Relaxed surfaces of HfTi3N2 (Amm2)

Miller indices refer to the conventional cell with roughly a = 3.1 Å, b = 7.0 Å, c = 7.3 Å. A slab's termination, or an adsorbate's site, needn't be the most stable one. Unless it was free, the lattice is the bulk crystal's, which may come from another functional.

A (010) slab (3 Hf, 6 N and 9 Ti atoms), relaxed in r2SCAN:
18
Lattice="3.086 0 0 0 7.2579 0 0 0 24.8036" pbc="T T F"
Ti 1.543 2.208 7.648
N 1.543 5.644 8.848
Hf 0 7.195 8.803
N 0 2.166 8.913
Ti 0 4.291 9.015
Ti 1.543 2.071 10.315
Ti 1.543 5.829 11.01
Ti 0 0.654 12.402
N 1.543 2.069 12.402
Hf 0 3.65 12.402
N 0 5.849 12.402
Ti 1.543 5.829 13.794
Ti 1.543 2.071 14.488
Ti 0 4.291 15.789
N 0 2.166 15.89
N 1.543 5.644 15.955
Hf 0 7.195 16.001
Ti 1.543 2.208 17.156

A (010) slab with F added as an adsorbate (1 F, 6 Hf, 12 N and 18 Ti atoms), relaxed in r2SCAN with the first 22 atoms held:
37
Lattice="6.1719 0 0 0 7.2579 0 0 0 24.8036" pbc="T T F"
Ti 1.543 2.208 6.398
Ti 4.629 2.208 6.398
N 1.543 5.644 7.598
N 4.629 5.644 7.598
Hf 0 7.195 7.553
Hf 3.086 7.195 7.553
N 0 2.166 7.663
N 3.086 2.166 7.663
Ti 0 4.291 7.765
Ti 3.086 4.291 7.765
Ti 1.543 2.071 9.065
Ti 4.629 2.071 9.065
Ti 1.543 5.829 9.76
Ti 4.629 5.829 9.76
Ti 0 0.654 11.152
Ti 3.086 0.654 11.152
N 1.543 2.069 11.152
N 4.629 2.069 11.152
Hf 0 3.65 11.152
Hf 3.086 3.65 11.152
N 0 5.849 11.152
N 3.086 5.849 11.152
Ti 1.532 5.827 12.547
Ti 4.639 5.827 12.547
Ti 1.563 2.074 13.252
Ti 4.609 2.074 13.252
Ti 0 4.296 14.447
Ti 3.086 4.274 14.538
N 0 2.162 14.633
N 3.086 2.161 14.678
N 1.551 5.634 14.702
N 4.621 5.635 14.702
Hf 0.001 7.176 14.68
Hf 3.085 7.194 14.762
Ti 1.477 2.204 15.966
Ti 4.694 2.204 15.966
F 0 2.463 17.322

A (010) slab (3 Hf, 6 N and 9 Ti atoms), relaxed in RPBE:
18
Lattice="3.1169 0 0 0 7.3405 0 0 0 24.906" pbc="T T F"
Ti 1.558 2.237 7.648
N 1.558 5.707 8.847
Hf 0 7.274 8.819
N 0 2.19 8.932
Ti 0 4.34 9.038
Ti 1.558 2.092 10.343
Ti 1.558 5.898 11.045
Ti 0 0.662 12.453
N 1.558 2.093 12.453
Hf 0 3.691 12.453
N 0 5.917 12.453
Ti 1.558 5.898 13.861
Ti 1.558 2.092 14.563
Ti 0 4.34 15.869
N 0 2.19 15.974
N 1.558 5.707 16.059
Hf 0 7.274 16.087
Ti 1.558 2.237 17.258

A (010) slab with H added as an adsorbate (1 H, 6 Hf, 12 N and 18 Ti atoms), relaxed in RPBE with the first 24 atoms held:
37
Lattice="6.2337 0 0 0 7.3405 0 0 0 24.906" pbc="T T F"
Ti 1.558 2.237 6.398
Ti 4.675 2.237 6.398
N 1.558 5.707 7.597
N 4.675 5.707 7.597
Hf 0 7.274 7.569
Hf 3.117 7.274 7.569
N 0 2.19 7.682
N 3.117 2.19 7.682
Ti 0 4.34 7.788
Ti 3.117 4.34 7.788
Ti 1.558 2.092 9.093
Ti 4.675 2.092 9.093
Ti 1.558 5.898 9.795
Ti 4.675 5.898 9.795
Ti 0 0.662 11.203
Ti 3.117 0.662 11.203
N 1.558 2.093 11.203
N 4.675 2.093 11.203
Hf 0 3.691 11.203
Hf 3.117 3.691 11.203
N 0 5.917 11.203
N 3.117 5.917 11.203
Ti 1.558 5.898 12.611
Ti 4.675 5.898 12.611
Ti 1.577 2.092 13.322
Ti 4.656 2.092 13.322
Ti 0 4.34 14.57
Ti 3.117 4.333 14.603
N 0 2.185 14.685
N 3.117 2.187 14.766
N 1.562 5.697 14.809
N 4.671 5.697 14.809
Hf 0 7.261 14.808
Hf 3.117 7.272 14.842
Ti 1.476 2.232 16.046
Ti 4.758 2.232 16.046
H 0 2.494 17.271

A (010) slab with H added as an adsorbate (1 H, 6 Hf, 12 N and 18 Ti atoms), relaxed in RPBE with the first 24 atoms held:
37
Lattice="6.2337 0 0 0 7.3405 0 0 0 24.906" pbc="T T F"
Ti 1.558 2.237 6.398
Ti 4.675 2.237 6.398
N 1.558 5.707 7.597
N 4.675 5.707 7.597
Hf 0 7.274 7.569
Hf 3.117 7.274 7.569
N 0 2.19 7.682
N 3.117 2.19 7.682
Ti 0 4.34 7.788
Ti 3.117 4.34 7.788
Ti 1.558 2.092 9.093
Ti 4.675 2.092 9.093
Ti 1.558 5.898 9.795
Ti 4.675 5.898 9.795
Ti 0 0.662 11.203
Ti 3.117 0.662 11.203
N 1.558 2.093 11.203
N 4.675 2.093 11.203
Hf 0 3.691 11.203
Hf 3.117 3.691 11.203
N 0 5.917 11.203
N 3.117 5.917 11.203
Ti 1.558 5.898 12.611
Ti 4.675 5.898 12.611
Ti 1.586 2.085 13.312
Ti 4.648 2.085 13.312
N 0 2.165 14.645
Ti 0 4.317 14.633
Ti 3.117 4.339 14.578
N 3.117 2.183 14.782
N 1.567 5.704 14.812
N 4.666 5.704 14.812
Hf 0 7.26 14.844
Hf 3.117 7.263 14.851
Ti 1.493 2.277 16.01
Ti 4.741 2.277 16.01
H 0 3.421 16.713

A (010) slab with H added as an adsorbate (1 H, 6 Hf, 12 N and 18 Ti atoms), relaxed in RPBE with the first 24 atoms held:
37
Lattice="6.2337 0 0 0 7.3405 0 0 0 24.906" pbc="T T F"
Ti 1.558 2.237 6.398
Ti 4.675 2.237 6.398
N 1.558 5.707 7.597
N 4.675 5.707 7.597
Hf 0 7.274 7.569
Hf 3.117 7.274 7.569
N 0 2.19 7.682
N 3.117 2.19 7.682
Ti 0 4.34 7.788
Ti 3.117 4.34 7.788
Ti 1.558 2.092 9.093
Ti 4.675 2.092 9.093
Ti 1.558 5.898 9.795
Ti 4.675 5.898 9.795
Ti 0 0.662 11.203
Ti 3.117 0.662 11.203
N 1.558 2.093 11.203
N 4.675 2.093 11.203
Hf 0 3.691 11.203
Hf 3.117 3.691 11.203
N 0 5.917 11.203
N 3.117 5.917 11.203
Ti 1.558 5.898 12.611
Ti 4.675 5.898 12.611
Ti 1.575 2.107 13.313
Ti 4.659 2.107 13.313
Ti 0 4.355 14.639
Ti 3.117 4.36 14.62
N 0 2.212 14.659
N 3.117 2.216 14.779
N 1.556 5.715 14.813
N 4.678 5.715 14.813
Hf 3.117 7.289 14.791
Hf 0 7.299 14.875
Ti 1.51 2.203 16.022
Ti 4.724 2.203 16.022
H 0 1.076 16.798

A (010) slab with OH added as an adsorbate (1 H, 6 Hf, 12 N, 1 O and 18 Ti atoms), relaxed in RPBE with the first 24 atoms held:
38
Lattice="6.2337 0 0 0 7.3405 0 0 0 24.906" pbc="T T F"
Ti 1.558 2.237 6.398
Ti 4.675 2.237 6.398
N 1.558 5.707 7.597
N 4.675 5.707 7.597
Hf 0 7.274 7.569
Hf 3.117 7.274 7.569
N 0 2.19 7.682
N 3.117 2.19 7.682
Ti 0 4.34 7.788
Ti 3.117 4.34 7.788
Ti 1.558 2.092 9.093
Ti 4.675 2.092 9.093
Ti 1.558 5.898 9.795
Ti 4.675 5.898 9.795
Ti 0 0.662 11.203
Ti 3.117 0.662 11.203
N 1.558 2.093 11.203
N 4.675 2.093 11.203
Hf 0 3.691 11.203
Hf 3.117 3.691 11.203
N 0 5.917 11.203
N 3.117 5.917 11.203
Ti 1.558 5.898 12.611
Ti 4.675 5.898 12.611
Ti 1.579 2.095 13.327
Ti 4.654 2.096 13.327
Ti 0 4.344 14.528
Ti 3.117 4.325 14.616
N 0 2.184 14.718
N 3.117 2.182 14.754
N 1.565 5.697 14.8
N 4.668 5.697 14.8
Hf 0 7.256 14.772
Hf 3.117 7.271 14.848
Ti 1.503 2.235 16.064
Ti 4.731 2.235 16.064
O 0 2.569 17.452
H 0 2.955 18.338

A (010) slab with N added as an adsorbate (6 Hf, 13 N and 18 Ti atoms), relaxed in RPBE with the first 24 atoms held:
37
Lattice="6.2337 0 0 0 7.3405 0 0 0 24.906" pbc="T T F"
Ti 1.558 2.237 6.398
Ti 4.675 2.237 6.398
N 1.558 5.707 7.597
N 4.675 5.707 7.597
Hf 0 7.274 7.569
Hf 3.117 7.274 7.569
N 0 2.19 7.682
N 3.117 2.19 7.682
Ti 0 4.34 7.788
Ti 3.117 4.34 7.788
Ti 1.558 2.092 9.093
Ti 4.675 2.092 9.093
Ti 1.558 5.898 9.795
Ti 4.675 5.898 9.795
Ti 0 0.662 11.203
Ti 3.117 0.662 11.203
N 1.558 2.093 11.203
N 4.675 2.093 11.203
Hf 0 3.691 11.203
Hf 3.117 3.691 11.203
N 0 5.917 11.203
N 3.117 5.917 11.203
Ti 1.558 5.898 12.611
Ti 4.675 5.898 12.611
Ti 1.579 2.085 13.315
Ti 4.655 2.085 13.315
N 0 2.234 14.586
Ti 0 4.349 14.607
Ti 3.117 4.355 14.61
N 3.117 2.217 14.774
N 1.556 5.681 14.826
N 4.678 5.681 14.826
Hf 3.117 7.299 14.755
Hf 0 7.267 15.003
Ti 1.447 2.105 16.105
Ti 4.787 2.105 16.105
N 0 1.143 16.885

A (010) slab with N added as an adsorbate (6 Hf, 13 N and 18 Ti atoms), relaxed in RPBE with the first 24 atoms held:
37
Lattice="6.2337 0 0 0 7.3405 0 0 0 24.906" pbc="T T F"
Ti 1.558 2.237 6.398
Ti 4.675 2.237 6.398
N 1.558 5.707 7.597
N 4.675 5.707 7.597
Hf 0 7.274 7.569
Hf 3.117 7.274 7.569
N 0 2.19 7.682
N 3.117 2.19 7.682
Ti 0 4.34 7.788
Ti 3.117 4.34 7.788
Ti 1.558 2.092 9.093
Ti 4.675 2.092 9.093
Ti 1.558 5.898 9.795
Ti 4.675 5.898 9.795
Ti 0 0.662 11.203
Ti 3.117 0.662 11.203
N 1.558 2.093 11.203
N 4.675 2.093 11.203
Hf 0 3.691 11.203
Hf 3.117 3.691 11.203
N 0 5.917 11.203
N 3.117 5.917 11.203
Ti 1.558 5.898 12.611
Ti 4.675 5.898 12.611
Ti 1.595 2.084 13.31
Ti 4.639 2.084 13.31
Ti 3.117 4.325 14.536
N 0 2.116 14.569
N 3.117 2.185 14.783
Ti 0 4.317 14.824
N 1.567 5.705 14.822
N 4.667 5.705 14.821
Hf 0 7.26 14.843
Hf 3.117 7.263 14.863
Ti 1.444 2.333 16.069
Ti 4.79 2.333 16.068
N 0 3.409 16.709

A (010) slab with N added as an adsorbate (6 Hf, 13 N and 18 Ti atoms), relaxed in RPBE with the first 24 atoms held:
37
Lattice="6.2337 0 0 0 7.3405 0 0 0 24.906" pbc="T T F"
Ti 1.558 2.237 6.398
Ti 4.675 2.237 6.398
N 1.558 5.707 7.597
N 4.675 5.707 7.597
Hf 0 7.274 7.569
Hf 3.117 7.274 7.569
N 0 2.19 7.682
N 3.117 2.19 7.682
Ti 0 4.34 7.788
Ti 3.117 4.34 7.788
Ti 1.558 2.092 9.093
Ti 4.675 2.092 9.093
Ti 1.558 5.898 9.795
Ti 4.675 5.898 9.795
Ti 0 0.662 11.203
Ti 3.117 0.662 11.203
N 1.558 2.093 11.203
N 4.675 2.093 11.203
Hf 0 3.691 11.203
Hf 3.117 3.691 11.203
N 0 5.917 11.203
N 3.117 5.917 11.203
Ti 1.558 5.898 12.611
Ti 4.675 5.898 12.611
Ti 1.558 2.041 13.309
Ti 4.675 2.054 13.307
Ti 0.041 4.31 14.541
Ti 3.075 4.311 14.541
N 3.134 2.147 14.739
N 6.217 2.147 14.738
N 4.675 5.546 14.732
N 1.558 5.684 14.795
Hf 3.161 7.24 14.997
Hf 6.189 7.24 14.996
Ti 1.558 2.3 15.997
Ti 4.675 2.207 16.103
N 4.676 0.426 16.464

A (010) slab with CO added as an adsorbate (1 C, 6 Hf, 12 N, 1 O and 18 Ti atoms), relaxed in RPBE with the first 24 atoms held:
38
Lattice="6.2337 0 0 0 7.3405 0 0 0 24.906" pbc="T T F"
Ti 1.558 2.237 6.398
Ti 4.675 2.237 6.398
N 1.558 5.707 7.597
N 4.675 5.707 7.597
Hf 0 7.274 7.569
Hf 3.117 7.274 7.569
N 0 2.19 7.682
N 3.117 2.19 7.682
Ti 0 4.34 7.788
Ti 3.117 4.34 7.788
Ti 1.558 2.092 9.093
Ti 4.675 2.092 9.093
Ti 1.558 5.898 9.795
Ti 4.675 5.898 9.795
Ti 0 0.662 11.203
Ti 3.117 0.662 11.203
N 1.558 2.093 11.203
N 4.675 2.093 11.203
Hf 0 3.691 11.203
Hf 3.117 3.691 11.203
N 0 5.917 11.203
N 3.117 5.917 11.203
Ti 1.558 5.898 12.611
Ti 4.675 5.898 12.611
Ti 1.614 2.073 13.335
Ti 4.62 2.073 13.335
Ti -0.001 4.354 14.536
N 0 2.242 14.585
Ti 3.117 4.321 14.557
N 1.573 5.669 14.791
N 4.661 5.67 14.792
Hf 3.117 7.259 14.795
N 3.117 2.182 14.924
Hf 0 7.267 14.949
Ti 1.363 2.246 16.081
Ti 4.87 2.247 16.08
C 6.233 0.718 16.921
O 6.232 1.876 17.631

A (010) slab with CO added as an adsorbate (1 C, 6 Hf, 12 N, 1 O and 18 Ti atoms), relaxed in RPBE with the first 24 atoms held:
38
Lattice="6.2337 0 0 0 7.3405 0 0 0 24.906" pbc="T T F"
Ti 1.558 2.237 6.398
Ti 4.675 2.237 6.398
N 1.558 5.707 7.597
N 4.675 5.707 7.597
Hf 0 7.274 7.569
Hf 3.117 7.274 7.569
N 0 2.19 7.682
N 3.117 2.19 7.682
Ti 0 4.34 7.788
Ti 3.117 4.34 7.788
Ti 1.558 2.092 9.093
Ti 4.675 2.092 9.093
Ti 1.558 5.898 9.795
Ti 4.675 5.898 9.795
Ti 0 0.662 11.203
Ti 3.117 0.662 11.203
N 1.558 2.093 11.203
N 4.675 2.093 11.203
Hf 0 3.691 11.203
Hf 3.117 3.691 11.203
N 0 5.917 11.203
N 3.117 5.917 11.203
Ti 1.558 5.898 12.611
Ti 4.675 5.898 12.611
Ti 1.613 2.112 13.333
Ti 4.62 2.112 13.333
Ti 3.117 4.357 14.544
N 0 2.126 14.6
Ti 0 4.305 14.789
N 1.595 5.735 14.764
N 4.638 5.735 14.764
Hf 0 7.241 14.791
Hf 3.117 7.298 14.812
N 3.117 2.232 14.888
Ti 1.396 2.224 16.089
Ti 4.838 2.223 16.089
C 0 3.812 16.717
O 0 2.776 17.576

A (010) slab with CO added as an adsorbate (1 C, 6 Hf, 12 N, 1 O and 18 Ti atoms), relaxed in RPBE with the first 24 atoms held:
38
Lattice="6.2337 0 0 0 7.3405 0 0 0 24.906" pbc="T T F"
Ti 1.558 2.237 6.398
Ti 4.675 2.237 6.398
N 1.558 5.707 7.597
N 4.675 5.707 7.597
Hf 0 7.274 7.569
Hf 3.117 7.274 7.569
N 0 2.19 7.682
N 3.117 2.19 7.682
Ti 0 4.34 7.788
Ti 3.117 4.34 7.788
Ti 1.558 2.092 9.093
Ti 4.675 2.092 9.093
Ti 1.558 5.898 9.795
Ti 4.675 5.898 9.795
Ti 0 0.662 11.203
Ti 3.117 0.662 11.203
N 1.558 2.093 11.203
N 4.675 2.093 11.203
Hf 0 3.691 11.203
Hf 3.117 3.691 11.203
N 0 5.917 11.203
N 3.117 5.917 11.203
Ti 1.558 5.898 12.611
Ti 4.675 5.898 12.611
Ti 1.573 2.076 13.32
Ti 4.657 2.078 13.316
N 6.221 2.163 14.629
Ti 0.002 4.324 14.59
Ti 3.114 4.332 14.557
N 3.128 2.191 14.842
N 1.559 5.674 14.811
N 4.67 5.672 14.813
Hf 6.232 7.248 14.839
Hf 3.115 7.263 14.822
Ti 1.41 2.232 16.073
Ti 4.786 2.23 16.106
C 0.083 2.425 17.567
O 5.21 2.484 18.14
